Relaxed surfaces of SrCoGe3 (I4mm)

Miller indices refer to the conventional cell with roughly a = 4.3 Å, c = 9.9 Å. A slab's termination, or an adsorbate's site, needn't be the most stable one. Unless it was free, the lattice is the bulk crystal's, which may come from another functional.

A (100) slab with H added as an adsorbate (Co8Ge24HSr8), relaxed in RPBE with the first 20 atoms held:
41
Lattice="8.8726 0 0 0 10.0913 0 0 0 22.0545" pbc="T T F"
Ge 2.218 2.65 6.433
Ge 6.654 2.65 6.433
Ge 0 4.302 6.422
Ge 4.436 4.302 6.422
Ge 2.218 7.42 6.428
Ge 6.654 7.42 6.428
Sr 0 10.07 6.421
Sr 4.436 10.07 6.421
Co 0 6.63 6.663
Co 4.436 6.63 6.663
Co 2.218 1.565 8.569
Co 6.654 1.565 8.569
Ge 0 2.576 8.577
Ge 4.436 2.576 8.577
Sr 2.218 5.107 8.731
Sr 6.654 5.107 8.731
Ge 2.218 9.298 8.658
Ge 6.654 9.298 8.658
Ge 0 7.597 8.79
Ge 4.436 7.597 8.79
Sr 0.003 0.05 10.825
Sr 4.432 0.052 10.826
Ge 2.215 2.549 10.795
Ge 6.655 2.537 10.772
Ge 0.001 4.253 10.88
Ge 4.432 4.252 10.882
Co 0.007 6.616 10.993
Co 4.427 6.615 10.994
Ge 2.217 7.59 10.953
Ge 6.653 7.617 10.981
Co 6.656 1.58 12.908
Co 2.219 1.52 12.98
Ge 0.005 2.32 13.14
Ge 4.432 2.323 13.144
Sr 2.216 5.02 13.134
Sr 6.653 5.008 13.137
Ge 4.445 7.69 13.145
Ge 8.862 7.691 13.144
Ge 2.219 9.312 13.135
Ge 6.654 9.348 13.138
H 2.231 1.373 14.488
